Relaxed surfaces of Co2InSn (Fm-3m)

Miller indices refer to the conventional cell with roughly a = 6.2 Å. A slab's termination, or an adsorbate's site, needn't be the most stable one. Unless it was free, the lattice is the bulk crystal's, which may come from another functional.

A (110) slab (8 Co, 4 In and 4 Sn atoms, net moment 5.2 μB), relaxed in RPBE:
16
Lattice="4.4814 0 0 0 6.3376 0 0 0 21.0621" pbc="T T F"
In 0 0 6.9
Sn 0 3.169 7.076
Co 2.241 1.602 7.314
Co 2.241 4.735 7.314
Sn 2.241 0 9.378
In 2.241 3.169 9.435
Co 0 1.593 9.451
Co 0 4.745 9.451
In 0 0 11.627
Co 2.241 1.576 11.611
Co 2.241 4.761 11.611
Sn 0 3.169 11.684
Co 0 1.567 13.748
Co 0 4.771 13.748
Sn 2.241 0 13.986
In 2.241 3.169 14.162

A (110) slab with O added as an adsorbate (16 Co, 8 In, 1 O and 8 Sn atoms, net moment 10.5 μB), relaxed in RPBE with the first 16 atoms held:
33
Lattice="4.4814 6.3376 0 -4.4814 6.3376 0 0 0 21.0621" pbc="T T F"
In 0 0 5.653
In 0 6.338 5.653
Sn 0 3.169 5.826
Sn 0 9.506 5.826
Co -2.241 4.736 6.064
Co 2.241 4.736 6.064
Co -2.241 7.94 6.064
Co 2.241 7.94 6.064
Sn -2.241 6.338 8.128
Sn 2.241 6.338 8.128
Co 0 1.592 8.205
In -2.241 3.169 8.183
In 2.241 3.169 8.183
Co 0 4.745 8.205
Co 0 7.93 8.205
Co 0 11.083 8.205
In -0.015 0.058 10.371
Sn -0.05 3.169 10.389
Co 2.249 4.746 10.428
Co -2.284 4.762 10.394
In -0.015 6.28 10.371
Co -2.232 7.93 10.428
Co 2.197 7.913 10.394
Sn 0.024 9.506 10.443
Co -0.071 7.728 12.47
Co -0.071 11.284 12.47
Co 0.002 1.758 12.614
Co 0.002 4.58 12.614
Sn -2.283 6.305 12.761
Sn 2.199 6.37 12.761
In -2.085 9.506 12.794
In 1.6 9.506 13.413
O -0.737 3.169 13.633

A (110) slab with O added as an adsorbate (16 Co, 8 In, 1 O and 8 Sn atoms, net moment 11.9 μB), relaxed in RPBE with the first 16 atoms held:
33
Lattice="4.4814 6.3376 0 -4.4814 6.3376 0 0 0 21.0621" pbc="T T F"
In 0 0 5.653
In 0 6.338 5.653
Sn 0 3.169 5.826
Sn 0 9.506 5.826
Co -2.241 4.736 6.064
Co 2.241 4.736 6.064
Co -2.241 7.94 6.064
Co 2.241 7.94 6.064
Sn -2.241 6.338 8.128
Sn 2.241 6.338 8.128
Co 0 1.592 8.205
In -2.241 3.169 8.183
In 2.241 3.169 8.183
Co 0 4.745 8.205
Co 0 7.93 8.205
Co 0 11.083 8.205
In 0 0.033 10.368
Sn 0 3.169 10.384
Co -2.248 4.732 10.444
Co 2.248 4.732 10.444
In 0 6.305 10.368
Co -2.234 7.944 10.445
Co 2.234 7.944 10.445
Sn 0 9.507 10.407
Co 0 7.742 12.481
Co 0 11.271 12.482
Co 0 1.674 12.596
Co 0 4.665 12.597
Sn -2.241 6.338 12.816
Sn 2.241 6.338 12.816
In -1.983 9.507 12.873
In 1.983 9.507 12.873
O 0 3.169 13.695

A (110) slab with O added as an adsorbate (16 Co, 8 In, 1 O and 8 Sn atoms, net moment 11.2 μB), relaxed in RPBE with the first 16 atoms held:
33
Lattice="4.4814 6.3376 0 -4.4814 6.3376 0 0 0 21.0621" pbc="T T F"
In 0 0 5.653
In 0 6.338 5.653
Sn 0 3.169 5.826
Sn 0 9.506 5.826
Co -2.241 4.736 6.064
Co 2.241 4.736 6.064
Co -2.241 7.94 6.064
Co 2.241 7.94 6.064
Sn -2.241 6.338 8.128
Sn 2.241 6.338 8.128
Co 0 1.592 8.205
In -2.241 3.169 8.183
In 2.241 3.169 8.183
Co 0 4.745 8.205
Co 0 7.93 8.205
Co 0 11.083 8.205
In 4.444 6.338 10.339
Sn 0.006 3.217 10.408
Co 2.248 4.725 10.429
Co -2.245 4.806 10.415
In 0.015 6.338 10.389
Co -2.245 7.869 10.415
Co 2.248 7.95 10.429
Sn 0.006 9.459 10.408
Co 0.039 1.738 12.446
Co 0.039 10.937 12.446
Co 0.175 4.859 12.613
Co 0.175 7.817 12.613
Sn -2.556 6.338 12.71
Sn 2.506 6.338 12.716
In -2.165 3.198 12.969
In -2.165 9.477 12.969
O -0.632 6.338 13.56

A (110) slab (16 Co, 8 In and 8 Sn atoms, net moment 10.6 μB), relaxed in RPBE with the first 16 atoms held:
32
Lattice="4.4814 6.3376 0 -4.4814 6.3376 0 0 0 21.0621" pbc="T T F"
In 0 0 5.653
In 0 6.338 5.653
Sn 0 3.169 5.826
Sn 0 9.506 5.826
Co -2.241 4.736 6.064
Co 2.241 4.736 6.064
Co -2.241 7.94 6.064
Co 2.241 7.94 6.064
Sn -2.241 6.338 8.128
Sn 2.241 6.338 8.128
Co 0 1.592 8.205
In -2.241 3.169 8.183
In 2.241 3.169 8.183
Co 0 4.745 8.205
Co 0 7.93 8.205
Co 0 11.083 8.205
Sn 0.002 3.169 10.436
Co -2.237 4.761 10.357
Co 2.243 4.761 10.356
In -4.479 6.337 10.383
In 0.003 6.338 10.383
Co -2.238 7.914 10.356
Co 2.244 7.914 10.357
Sn 0.003 9.506 10.435
Co 0.005 1.567 12.502
Co 0.005 4.77 12.502
Co 0.006 7.908 12.502
Co 0.006 11.105 12.502
Sn -2.237 6.338 12.738
Sn 2.244 6.338 12.738
In -2.236 3.169 12.915
In -2.237 9.506 12.914
